Relaxed structures: Pnma LaScO3(111) on Pnma BaCu2S2(001)

1 cell of LaScO3(111) on 2 of BaCu2S2(001), with [10-1] along [010]; the film is strained by +1.7% and −1.3% in the plane and +0.0% along its normal. The learned potential PET-MAD placed the film on the substrate, for up to three pairs of terminations. DFT then relaxed up to 6 Å on each side of the interface, with the rest of the substrate held and the rest of the film rigid, and the same atoms of each slab alone.

The interface (20 Ba, 40 Cu, 20 La, 60 O, 40 S and 20 Sc atoms), relaxed in r2SCAN+rVV10:
200
Lattice="-8.0061 0 0 -4.003 -9.1885 0 0 0 57.6" pbc="T T F"
S -5.007 -0.059 7.036
S -1.004 -0.059 7.036
Ba -11.011 -6.974 7.158
Ba -7.008 -6.974 7.158
Ba -7.007 -2.089 8.392
Ba -3.004 -2.089 8.392
S -9.003 -4.685 8.533
S -5 -4.685 8.533
Cu -9.005 -8.677 9.253
Cu -5.002 -8.677 9.253
Cu -7.004 -5.29 9.855
Cu -3.001 -5.29 9.855
S -11.007 -7.668 9.992
S -7.004 -7.668 9.992
Cu -9.008 -3.831 10.746
Cu -5.005 -3.831 10.746
S -5.002 -1.442 10.722
S -0.999 -1.442 10.722
Cu -7.003 -0.565 11.521
Cu -3 -0.565 11.521
S -7.004 -4.389 12.058
S -3.001 -4.389 12.058
Ba -9.006 -6.94 12.176
Ba -5.003 -6.94 12.176
Ba -9.007 -2.387 13.656
Ba -5.004 -2.387 13.656
S -11.008 -9.011 13.753
S -7.005 -9.011 13.753
Cu -7.005 -5.106 14.317
Cu -3.002 -5.106 14.317
Cu -9.007 -8.435 15.028
Cu -5.004 -8.435 15.028
S -9.007 -6.039 15.063
S -5.004 -6.039 15.063
S -7.005 -3.15 15.899
S -3.002 -3.15 15.899
Cu -7.005 -0.753 15.934
Cu -3.002 -0.753 15.934
Cu -9.007 -4.082 16.645
Cu -5.004 -4.082 16.645
S -5.004 -0.178 17.209
S -1.001 -0.178 17.209
Ba -7.005 -6.801 17.307
Ba -3.002 -6.801 17.307
Ba -7.005 -2.207 18.816
Ba -3.002 -2.207 18.816
S -9.007 -4.772 18.913
S -5.004 -4.772 18.913
Cu -9.007 -8.676 19.477
Cu -5.004 -8.676 19.477
S -11.008 -7.744 20.223
S -7.005 -7.744 20.223
Cu -7.005 -5.348 20.188
Cu -3.002 -5.348 20.188
Cu -9.007 -3.841 21.094
Cu -5.004 -3.841 21.094
S -5.004 -1.445 21.059
S -1.001 -1.445 21.059
Cu -7.005 -0.512 21.805
Cu -3.002 -0.512 21.805
S -7.005 -4.416 22.37
S -3.002 -4.416 22.37
Ba -9.007 -6.981 22.467
Ba -5.004 -6.981 22.467
Ba -9.007 -2.387 23.976
Ba -5.004 -2.387 23.976
S -11.008 -9.011 24.073
S -7.005 -9.011 24.073
Cu -7.005 -5.106 24.638
Cu -3.002 -5.106 24.638
Cu -9.007 -8.435 25.349
Cu -5.004 -8.435 25.349
S -9.007 -6.039 25.384
S -5.004 -6.039 25.384
S -7.005 -3.15 26.219
S -3.002 -3.15 26.219
Cu -7.005 -0.753 26.254
Cu -3.002 -0.753 26.254
Cu -5.004 -4.072 26.964
Cu -9.008 -4.028 26.986
S -5.004 -0.168 27.454
Ba -10.99 -6.873 27.614
Ba -7.026 -6.873 27.64
S -1.006 -0.138 27.558
Ba -6.978 -2.102 29.111
Ba -3.05 -2.103 29.133
S -9.012 -4.675 29.249
S -4.995 -4.691 29.251
Cu -5.007 -8.631 29.933
Cu -2.99 -5.353 30.318
Cu -7.016 -5.325 30.328
S -11.017 -7.592 30.676
S -6.937 -7.542 30.738
Cu -8.975 -8.51 30.913
S -1.023 -1.466 31.294
Cu -5.016 -4.115 31.441
Cu -8.981 -3.981 31.353
S -5.026 -1.642 31.453
Cu -6.977 -0.819 32.08
Cu -3.125 -0.619 32.116
La -4.802 -7.522 33.016
O -5.064 -4.872 33.212
O -8.937 -4.331 33.214
O -3.2 -2.69 33.735
O -6.367 -9.026 33.767
Sc -7.038 -4.757 33.808
Sc -2.889 -4.645 33.813
O -7.35 -0.273 33.928
O -3.175 -6.584 34.398
La -1.115 -1.877 34.451
La -5.083 -1.773 34.564
O -7.045 -6.264 35.035
O -7.069 -3.306 35.15
O -8.913 -8.86 35.576
Sc -10.904 -8.303 35.563
Sc -6.927 -8.312 35.573
O -2.583 -4.303 35.806
O -4.912 -7.935 36.011
O -2.435 -1.127 36.289
La -4.643 -5.678 36.61
La -8.736 -5.549 36.744
O -4.858 -2.631 36.826
O -7.13 -0.827 36.89
O -10.496 -7.055 37.216
Sc -6.83 -2.853 37.342
Sc -2.878 -2.874 37.36
O -7.292 -7.766 37.59
O -6.567 -4.915 37.806
O -8.838 -3.169 37.802
La -4.967 -0.204 38.087
La -1.059 -0.154 38.131
O -3.372 -4.593 38.525
O -4.829 -7.097 39.042
O -3.178 -1.54 38.982
Sc -10.833 -6.536 39.182
Sc -6.833 -6.536 39.18
O -8.833 -5.974 39.318
O -6.478 -2.335 39.376
O -10.288 -8.486 39.848
La -8.595 -3.737 40.196
La -4.69 -3.672 40.28
O -0.797 -0.777 40.472
O -7.057 -8.132 40.566
O -6.449 -5.221 40.793
Sc -6.799 -1.019 40.994
Sc -2.797 -1.018 40.995
O -3.146 -6.003 41.189
O -2.539 -3.095 41.421
O -4.795 -1.267 41.515
La -4.907 -7.551 41.706
La -9.006 -7.49 41.794
O -7.313 -2.742 42.142
O -11.121 -8.885 42.605
O -8.768 -5.253 42.665
Sc -6.766 -4.691 42.804
Sc -2.766 -4.691 42.803
O -4.767 -4.129 42.94
O -2.412 -0.491 42.998
O -6.221 -6.642 43.471
La -4.528 -1.892 43.819
La -8.629 -1.828 43.902
O -8.74 -8.121 44.095
O -2.99 -6.287 44.188
O -2.382 -3.376 44.415
Sc -10.739 -8.362 44.617
Sc -6.736 -8.363 44.617
O -7.086 -4.158 44.812
O -6.479 -1.251 45.043
O -4.732 -8.611 45.137
La -8.846 -5.707 45.328
La -4.939 -5.646 45.417
O -3.244 -0.922 45.719
O -6.971 -7.008 46.168
O -4.705 -3.404 46.324
Sc -6.72 -2.873 46.407
Sc -2.672 -2.887 46.457
O -8.709 -2.254 46.538
O -10.498 -7.846 46.565
O -2.198 -4.815 47.036
La -8.658 -9.182 47.341
La -0.409 -0.025 47.433
O -6.922 -4.476 47.737
O -4.71 -6.219 47.859
O -6.356 -1.508 48.005
Sc -6.734 -6.556 48.248
Sc -10.706 -6.481 48.182
O -8.71 -7.04 48.318
O -3.105 -2.341 48.527
O -6.45 -8.649 48.561
La -4.813 -3.957 48.985
La -8.521 -3.852 49.304
O -10.899 -8.271 49.401
Sc -2.648 -0.938 49.816
O -2.333 -5.338 49.903
O -0.693 -1.454 49.941
Sc -6.596 -1.1 49.966
O -7.244 -5.91 50.144
O -6.366 -3.056 50.281
O -4.569 -0.415 50.419
La -9 -7.217 50.613

The strained slab of Pnma LaScO3(111) alone (20 La, 60 O and 20 Sc atoms), relaxed in r2SCAN+rVV10:
100
Lattice="-8.0061 0 0 -4.003 -9.1885 0 0 0 30.72" pbc="T T F"
La -4.638 -7.569 6.656
O -8.91 -4.26 6.8
O -5.052 -5.126 6.981
O -3.286 -2.675 6.993
O -6.274 -8.967 7.12
Sc -2.86 -4.634 7.254
O -7.326 -0.354 7.32
Sc -7.06 -4.789 7.359
O -10.827 -6.676 7.711
La -1.143 -1.881 7.796
La -5.09 -1.832 7.995
O -7.223 -6.291 8.57
O -7.036 -3.288 8.645
Sc -6.921 -8.327 8.948
O -8.871 -8.947 9.012
Sc -10.822 -8.343 8.983
O -4.866 -7.83 9.213
O -2.698 -4.271 9.232
O -2.37 -1.137 9.667
La -4.696 -5.627 10.005
La -8.806 -5.518 10.165
O -4.864 -2.567 10.267
O -7.141 -0.792 10.345
O -10.506 -7.072 10.634
Sc -6.849 -2.83 10.769
Sc -2.883 -2.849 10.786
O -7.203 -7.825 11.013
O -6.574 -4.899 11.241
O -8.855 -3.16 11.233
La -4.958 -0.197 11.521
La -1.067 -0.128 11.556
O -3.374 -4.585 11.939
O -3.183 -1.536 12.399
O -4.833 -7.093 12.459
Sc -10.837 -6.532 12.599
Sc -6.837 -6.532 12.597
O -8.838 -5.97 12.735
O -6.483 -2.331 12.793
O -10.292 -8.482 13.265
La -8.6 -3.732 13.613
La -4.694 -3.668 13.697
O -0.802 -0.773 13.889
O -7.061 -8.127 13.983
O -6.453 -5.216 14.21
Sc -6.804 -1.015 14.411
Sc -2.801 -1.014 14.412
O -3.151 -5.998 14.606
O -2.544 -3.091 14.838
O -4.8 -1.262 14.932
La -4.911 -7.547 15.123
La -9.01 -7.486 15.211
O -7.317 -2.737 15.559
O -11.126 -8.88 16.022
O -8.773 -5.248 16.081
Sc -6.771 -4.687 16.221
Sc -2.771 -4.687 16.22
O -4.771 -4.125 16.357
O -2.416 -0.487 16.415
O -6.226 -6.638 16.887
La -4.533 -1.888 17.236
La -8.634 -1.824 17.319
O -8.745 -8.117 17.512
O -2.995 -6.283 17.605
O -2.387 -3.372 17.832
Sc -10.744 -8.358 18.034
Sc -6.74 -8.359 18.034
O -7.09 -4.154 18.229
O -6.483 -1.246 18.46
O -4.736 -8.607 18.554
La -8.851 -5.702 18.745
La -4.944 -5.642 18.834
O -3.249 -0.918 19.137
O -6.975 -7.004 19.585
O -4.71 -3.399 19.741
Sc -6.724 -2.869 19.823
Sc -2.677 -2.883 19.874
O -10.502 -7.842 19.982
O -8.713 -2.25 19.955
O -2.203 -4.811 20.453
La -8.663 -9.178 20.758
La -0.414 -0.021 20.85
O -6.927 -4.472 21.154
O -4.715 -6.215 21.276
O -6.361 -1.503 21.422
Sc -10.71 -6.476 21.599
O -8.715 -7.036 21.735
Sc -6.739 -6.552 21.665
O -3.11 -2.337 21.944
O -6.454 -8.645 21.978
La -4.817 -3.953 22.402
La -8.526 -3.848 22.721
O -10.904 -8.267 22.818
Sc -2.653 -0.934 23.233
O -2.338 -5.333 23.32
O -0.698 -1.449 23.358
Sc -6.601 -1.095 23.383
O -7.249 -5.906 23.561
O -6.371 -3.052 23.698
O -4.574 -0.41 23.836
La -9.005 -7.213 24.03

The interface (20 Ba, 40 Cu, 20 La, 60 O, 40 S and 20 Sc atoms), relaxed in r2SCAN+rVV10:
200
Lattice="-8.0061 0 0 -4.003 -9.1885 0 0 0 57.6" pbc="T T F"
S -5.007 -0.059 7.111
S -1.004 -0.059 7.111
Ba -11.011 -6.974 7.232
Ba -7.008 -6.974 7.232
Ba -7.007 -2.089 8.466
Ba -3.004 -2.089 8.466
S -9.003 -4.685 8.608
S -5 -4.685 8.608
Cu -9.005 -8.677 9.327
Cu -5.002 -8.677 9.327
Cu -7.004 -5.29 9.93
Cu -3.001 -5.29 9.93
S -11.007 -7.668 10.067
S -7.004 -7.668 10.067
Cu -9.008 -3.831 10.82
Cu -5.005 -3.831 10.82
S -5.002 -1.442 10.797
S -0.999 -1.442 10.797
Cu -7.003 -0.565 11.595
Cu -3 -0.565 11.595
S -7.004 -4.389 12.133
S -3.001 -4.389 12.133
Ba -9.006 -6.94 12.251
Ba -5.003 -6.94 12.251
Ba -9.007 -2.387 13.73
Ba -5.004 -2.387 13.73
S -11.008 -9.011 13.827
S -7.005 -9.011 13.827
Cu -7.005 -5.106 14.392
Cu -3.002 -5.106 14.392
Cu -9.007 -8.435 15.103
Cu -5.004 -8.435 15.103
S -9.007 -6.039 15.137
S -5.004 -6.039 15.137
S -7.005 -3.15 15.973
S -3.002 -3.15 15.973
Cu -7.005 -0.753 16.008
Cu -3.002 -0.753 16.008
Cu -9.007 -4.082 16.719
Cu -5.004 -4.082 16.719
S -5.004 -0.178 17.284
S -1.001 -0.178 17.284
Ba -7.005 -6.801 17.381
Ba -3.002 -6.801 17.381
Ba -7.005 -2.207 18.89
Ba -3.002 -2.207 18.89
S -9.007 -4.772 18.987
S -5.004 -4.772 18.987
Cu -9.007 -8.676 19.552
Cu -5.004 -8.676 19.552
S -11.008 -7.744 20.298
S -7.005 -7.744 20.298
Cu -7.005 -5.348 20.263
Cu -3.002 -5.348 20.263
S -5.004 -1.445 21.134
S -1.001 -1.445 21.134
Cu -9.007 -3.841 21.169
Cu -5.004 -3.841 21.169
Cu -7.005 -0.512 21.879
Cu -3.002 -0.512 21.879
S -7.005 -4.416 22.444
S -3.002 -4.416 22.444
Ba -9.007 -6.981 22.541
Ba -5.004 -6.981 22.541
S -11.008 -9.011 24.148
S -7.005 -9.011 24.148
Ba -9.007 -2.387 24.05
Ba -5.004 -2.387 24.05
Cu -7.005 -5.106 24.712
Cu -3.002 -5.106 24.712
Cu -9.007 -8.435 25.423
Cu -5.004 -8.435 25.423
S -9.007 -6.039 25.458
S -5.004 -6.039 25.458
S -7.005 -3.15 26.294
S -3.002 -3.15 26.294
Cu -7.005 -0.753 26.329
Cu -3.002 -0.753 26.329
Cu -9.005 -4.09 27.032
Cu -5.004 -4.064 27.079
S -0.997 -0.155 27.526
Ba -6.962 -6.853 27.719
Ba -3.06 -6.826 27.746
S -5.019 -0.083 27.697
Ba -7.03 -2.11 29.161
Ba -2.932 -2.114 29.152
S -4.982 -4.817 29.323
S -9.018 -4.743 29.314
Cu -9.071 -8.31 29.92
Cu -6.968 -5.355 30.396
Cu -2.934 -5.367 30.534
S -7.119 -7.57 30.934
Cu -5.063 -8.507 31.067
S -10.993 -7.597 31.063
Cu -8.833 -4.03 31.447
S -4.951 -2.074 31.352
S -0.981 -1.557 31.493
Cu -4.971 -4.335 31.737
Cu -6.958 -2.436 32.293
Cu -2.916 -2.303 32.258
La -8.925 -8.843 33.09
O -7.898 -4.024 33.145
O -5.1 -5.246 33.482
O -9.189 -6.535 33.726
Sc -7.184 -5.913 33.668
Sc -3.146 -6.003 33.76
O -6.611 -1.198 33.819
O -3.228 -1.691 34.092
O -6.829 -7.765 34.495
La -5.048 -3.061 34.806
La -9.065 -2.929 34.855
O -3.428 -7.44 35.088
O -2.821 -4.566 35.203
O -9.093 -9.069 35.45
O -7.342 -5.259 35.638
Sc -7.085 -0.338 35.577
Sc -3.079 -0.323 35.63
O -1.091 -0.647 36.007
O -6.849 -2.384 36.177
La -9.136 -6.835 36.285
La -5.348 -6.864 36.38
O -3.603 -2.094 36.762
O -7.331 -8.193 37.232
O -5.091 -4.594 37.189
Sc -7.09 -4.025 37.38
Sc -3.11 -4.041 37.367
O -9.105 -3.529 37.429
O -10.842 -9.034 37.622
O -10.58 -5.986 38.025
La -4.981 -1.166 38.441
La -0.851 -1.241 38.381
O -5.069 -7.476 38.665
O -7.325 -5.642 38.758
O -6.717 -2.731 38.985
Sc -11.07 -7.718 39.186
Sc -7.068 -7.716 39.187
O -3.414 -3.513 39.381
O -2.807 -0.605 39.613
O -9.066 -7.965 39.707
La -5.175 -5.061 39.898
La -9.274 -5 39.986
O -7.581 -0.252 40.334
O -3.383 -6.395 40.797
O -9.037 -2.763 40.857
Sc -7.034 -2.201 40.997
Sc -3.034 -2.202 40.995
O -5.035 -1.639 41.133
O -6.683 -7.19 41.191
O -6.489 -4.152 41.663
La -8.8 -8.591 42.011
La -4.894 -8.527 42.095
O -9.008 -5.631 42.287
O -3.259 -3.797 42.381
O -2.65 -0.886 42.608
Sc -7.004 -5.873 42.809
Sc -3.001 -5.872 42.809
O -7.354 -1.668 43.004
O -10.75 -7.949 43.236
O -5 -6.121 43.33
La -9.114 -3.217 43.521
La -5.207 -3.156 43.609
O -7.517 -7.596 43.957
O -7.323 -4.55 44.42
O -4.97 -0.918 44.479
Sc -6.974 -0.357 44.618
Sc -2.968 -0.357 44.619
O -4.971 -8.984 44.755
O -2.616 -5.345 44.813
O -2.423 -2.308 45.285
La -4.736 -6.766 45.657
La -8.858 -6.692 45.687
O -4.953 -3.708 45.98
O -7.227 -1.988 45.981
O -10.623 -8.232 46.187
Sc -6.963 -4.063 46.446
Sc -2.92 -4.045 46.433
O -7.295 -9.02 46.585
O -6.676 -6.113 46.844
O -8.949 -4.354 46.945
La -4.988 -1.381 47.054
La -1.103 -1.263 47.199
O -3.459 -5.751 47.535
O -4.942 -8.264 48.021
O -3.071 -2.596 47.97
Sc -7.001 -7.742 48.224
O -8.947 -7.122 48.178
Sc -10.889 -7.742 48.258
O -6.784 -3.621 48.575
O -6.566 -0.592 48.639
La -8.711 -5.063 49.226
La -4.654 -5.009 49.437
O -3.008 -0.203 49.525
Sc -6.741 -2.099 49.846
O -6.49 -6.539 49.884
Sc -2.936 -2.253 49.949
O -3.51 -7.101 50.089
O -2.517 -4.217 50.199
O -8.753 -1.736 50.246
O -4.892 -2.652 50.385
La -5.161 -8.505 50.533

The strained slab of Pnma LaScO3(111) alone (20 La, 60 O and 20 Sc atoms), relaxed in r2SCAN+rVV10:
100
Lattice="-8.0061 0 0 -4.003 -9.1885 0 0 0 30.72" pbc="T T F"
La -8.784 -8.863 6.665
O -9.236 -6.462 6.88
O -7.449 -3.821 7.016
O -6.533 -0.973 7.151
Sc -7.215 -5.775 7.327
O -5.101 -5.432 7.349
O -3.45 -1.557 7.399
Sc -3.143 -5.941 7.47
O -6.926 -7.794 7.894
La -5.25 -3.046 8.047
La -8.994 -2.919 8.325
O -3.347 -7.413 8.719
O -2.699 -4.536 8.765
O -9.091 -9.037 8.974
Sc -7.061 -0.319 9.025
Sc -3.094 -0.394 9.11
O -7.451 -5.359 9.287
O -1.081 -0.625 9.427
O -6.869 -2.383 9.584
La -9.155 -6.884 9.948
La -5.379 -6.856 9.866
O -3.586 -2.065 10.251
O -7.303 -8.227 10.728
O -5.101 -4.604 10.712
Sc -3.125 -3.994 10.842
Sc -7.09 -4.006 10.895
O -9.098 -3.477 10.967
O -10.824 -9.03 11.114
O -10.584 -5.959 11.566
La -4.97 -1.167 11.948
La -0.862 -1.213 11.868
O -5.071 -7.463 12.166
O -7.328 -5.629 12.259
O -6.72 -2.718 12.486
Sc -11.073 -7.705 12.688
Sc -7.071 -7.704 12.688
O -3.417 -3.5 12.883
O -2.81 -0.592 13.114
O -9.069 -7.952 13.208
La -5.177 -5.048 13.399
La -9.277 -4.988 13.488
O -7.583 -0.239 13.835
O -3.386 -6.382 14.298
O -9.039 -2.75 14.358
Sc -7.037 -2.189 14.498
Sc -3.037 -2.189 14.496
O -5.038 -1.627 14.634
O -6.685 -7.177 14.692
O -6.492 -4.139 15.164
La -8.802 -8.578 15.513
La -4.897 -8.514 15.596
O -9.011 -5.618 15.788
O -3.261 -3.784 15.882
O -2.653 -0.874 16.109
Sc -7.007 -5.86 16.31
Sc -3.004 -5.859 16.311
O -7.357 -1.656 16.505
O -10.752 -7.936 16.737
O -5.002 -6.108 16.831
La -9.117 -3.204 17.022
La -5.21 -3.143 17.11
O -7.52 -7.583 17.458
O -7.325 -4.537 17.921
O -4.973 -0.905 17.981
Sc -6.976 -0.344 18.119
Sc -2.97 -0.344 18.12
O -4.974 -8.971 18.256
O -2.619 -5.332 18.315
O -2.425 -2.295 18.787
La -4.739 -6.753 19.158
La -8.861 -6.679 19.189
O -4.955 -3.695 19.481
O -7.229 -1.976 19.482
O -10.626 -8.22 19.689
Sc -6.965 -4.05 19.948
Sc -2.923 -4.032 19.935
O -7.298 -9.007 20.087
O -6.678 -6.1 20.345
O -8.951 -4.341 20.447
La -4.99 -1.369 20.555
La -1.106 -1.25 20.7
O -3.462 -5.739 21.037
O -4.944 -8.252 21.522
O -3.074 -2.583 21.472
Sc -7.004 -7.729 21.725
O -8.949 -7.109 21.679
Sc -10.892 -7.729 21.759
O -6.787 -3.608 22.076
O -6.568 -0.579 22.14
La -8.713 -5.05 22.727
La -4.656 -4.997 22.939
O -3.01 -0.19 23.026
Sc -6.743 -2.087 23.348
O -6.493 -6.527 23.385
Sc -2.939 -2.24 23.45
O -3.512 -7.088 23.59
O -2.52 -4.204 23.7
O -8.756 -1.724 23.747
O -4.894 -2.639 23.886
La -5.163 -8.492 24.034

The interface (20 Ba, 40 Cu, 20 La, 60 O, 40 S and 20 Sc atoms), relaxed in r2SCAN+rVV10:
200
Lattice="-8.0061 0 0 -4.003 -9.1885 0 0 0 57.6" pbc="T T F"
S -11.009 -9.101 7.211
S -7.006 -9.101 7.211
Ba -5.008 -2.174 7.216
Ba -1.004 -2.174 7.216
Cu -9.008 -8.086 7.558
Cu -5.005 -8.086 7.558
S -9.002 -5.925 8.107
S -4.999 -5.925 8.107
Cu -7 -4.995 8.074
Cu -2.997 -4.995 8.074
S -7.009 -3.076 9.323
S -3.006 -3.076 9.323
Cu -7.009 -0.634 9.403
Cu -3.006 -0.634 9.403
Cu -9.01 -4.061 10.065
Cu -5.007 -4.061 10.065
Ba -7.005 -6.878 10.622
Ba -3.002 -6.878 10.622
S -5.004 -0.161 10.628
S -1.001 -0.161 10.628
Ba -7.005 -2.207 12.183
Ba -3.002 -2.207 12.183
S -9.007 -4.772 12.28
S -5.004 -4.772 12.28
Cu -9.007 -8.676 12.845
Cu -5.004 -8.676 12.845
S -11.008 -7.744 13.59
S -7.005 -7.744 13.59
Cu -7.005 -5.348 13.555
Cu -3.002 -5.348 13.555
S -5.004 -1.445 14.426
S -1.001 -1.445 14.426
Cu -9.007 -3.841 14.461
Cu -5.004 -3.841 14.461
Cu -7.005 -0.512 15.172
Cu -3.002 -0.512 15.172
S -7.005 -4.416 15.736
S -3.002 -4.416 15.736
Ba -9.007 -6.981 15.834
Ba -5.004 -6.981 15.834
Ba -9.007 -2.387 17.343
Ba -5.004 -2.387 17.343
S -11.008 -9.011 17.44
S -7.005 -9.011 17.44
Cu -7.005 -5.106 18.005
Cu -3.002 -5.106 18.005
Cu -9.007 -8.435 18.715
Cu -5.004 -8.435 18.715
S -9.007 -6.039 18.75
S -5.004 -6.039 18.75
S -7.005 -3.15 19.586
S -3.002 -3.15 19.586
Cu -7.005 -0.753 19.621
Cu -3.002 -0.753 19.621
Cu -9.007 -4.082 20.332
Cu -5.004 -4.082 20.332
S -5.004 -0.178 20.897
S -1.001 -0.178 20.897
Ba -7.005 -6.801 20.994
Ba -3.002 -6.801 20.994
Ba -7.005 -2.207 22.503
Ba -3.002 -2.207 22.503
S -9.007 -4.772 22.6
S -5.004 -4.772 22.6
Cu -9.007 -8.676 23.165
Cu -5.004 -8.676 23.165
S -11.008 -7.744 23.911
S -7.005 -7.744 23.911
Cu -7.005 -5.348 23.876
Cu -3.002 -5.348 23.876
S -5.004 -1.445 24.747
S -1.001 -1.445 24.747
Cu -9.007 -3.841 24.781
Cu -5.004 -3.841 24.781
Cu -7.005 -0.512 25.492
Cu -3.002 -0.512 25.492
S -7.005 -4.416 26.057
S -3.002 -4.416 26.057
Ba -9.007 -6.981 26.154
Ba -5.004 -6.981 26.154
S -10.993 -9.039 27.732
Ba -8.958 -2.304 27.687
S -7.019 -9.049 27.773
Ba -5.03 -2.442 27.787
Cu -7.016 -5.205 28.245
Cu -3.003 -5.07 28.297
Cu -4.962 -8.415 28.941
Cu -9.089 -8.498 28.995
S -9.03 -6.04 29.038
S -4.998 -6.027 28.966
Cu -2.988 -0.796 30.001
S -2.984 -3.158 30.06
Cu -8.977 -4.047 30.281
S -6.916 -3.293 30.321
Cu -6.867 -1.098 30.881
Ba -6.902 -6.747 31.137
S -0.917 -0.114 31.082
Ba -3.122 -6.721 31.225
S -4.919 -0.01 31.197
Cu -5.547 -3.406 31.966
La -2.404 -2.226 32.869
O -5.301 -6.497 33.106
O -4.411 -3.479 33.407
O -6.878 -9.078 33.684
Sc -4.867 -8.434 33.687
O -10.793 -7.848 33.729
Sc -8.876 -8.624 33.786
O -9.046 -4.212 33.771
O -8.511 -1.172 34.399
La -6.614 -5.569 34.773
La -2.639 -5.633 34.755
O -8.438 -7.093 35.117
O -5.106 -0.84 35.125
O -2.762 -2.562 35.254
Sc -8.735 -2.962 35.438
Sc -4.751 -2.899 35.373
O -5.125 -7.856 35.65
O -6.75 -3.278 35.836
O -4.525 -4.968 35.96
La -2.814 -0.325 36.203
La -7.071 -0.237 36.27
O -9.257 -4.688 36.605
O -10.749 -7.146 37.069
O -0.997 -1.668 37.12
Sc -8.739 -6.629 37.255
Sc -4.748 -6.598 37.291
O -6.747 -6.06 37.367
O -4.462 -2.426 37.481
O -8.214 -8.555 37.931
La -6.5 -3.79 38.249
La -2.605 -3.734 38.319
O -6.712 -0.864 38.547
O -4.965 -8.219 38.641
O -4.357 -5.308 38.868
Sc -4.708 -1.106 39.069
Sc -0.705 -1.105 39.069
O -9.06 -6.09 39.264
O -8.453 -3.182 39.496
O -2.703 -1.354 39.59
La -10.821 -7.638 39.781
La -6.914 -7.577 39.869
O -5.221 -2.829 40.217
O -9.029 -8.972 40.68
O -6.677 -5.34 40.739
Sc -8.681 -4.778 40.878
Sc -4.674 -4.778 40.879
O -2.675 -4.216 41.015
O -0.32 -0.578 41.073
O -4.129 -6.729 41.545
La -2.437 -1.979 41.894
La -6.537 -1.915 41.977
O -6.648 -8.208 42.17
O -8.905 -6.374 42.263
O -8.296 -3.463 42.49
Sc -8.648 -8.449 42.692
Sc -4.644 -8.45 42.692
O -4.994 -4.245 42.887
O -4.387 -1.338 43.118
O -10.646 -8.698 43.212
La -6.754 -5.793 43.403
La -2.847 -5.733 43.492
O -1.154 -0.984 43.839
O -4.963 -7.127 44.302
O -2.61 -3.495 44.362
Sc -8.614 -2.934 44.502
Sc -4.614 -2.934 44.5
O -6.614 -2.372 44.638
O -8.262 -7.922 44.696
O -8.069 -4.885 45.168
La -6.379 -0.154 45.539
La -2.495 -0.08 45.57
O -10.599 -6.284 45.863
O -4.867 -4.565 45.863
O -4.26 -1.621 46.07
Sc -8.566 -6.622 46.316
Sc -4.603 -6.64 46.329
O -8.938 -2.408 46.468
O -4.316 -8.69 46.726
O -6.589 -6.931 46.828
La -2.628 -3.958 46.936
La -6.749 -3.84 47.082
O -9.105 -8.328 47.418
O -8.717 -5.173 47.853
O -6.585 -1.653 47.904
Sc -4.526 -1.13 48.14
Sc -0.638 -1.131 48.107
O -2.584 -0.511 48.06
O -4.424 -6.197 48.458
O -4.206 -3.169 48.521
La -6.351 -7.64 49.108
La -10.3 -7.586 49.32
O -8.654 -2.78 49.407
Sc -4.381 -4.676 49.729
O -4.13 -9.116 49.766
Sc -8.582 -4.83 49.831
O -5.153 -0.489 49.971
O -8.164 -6.794 50.081
O -6.393 -4.313 50.129
O -2.532 -5.229 50.267
La -6.804 -1.893 50.415
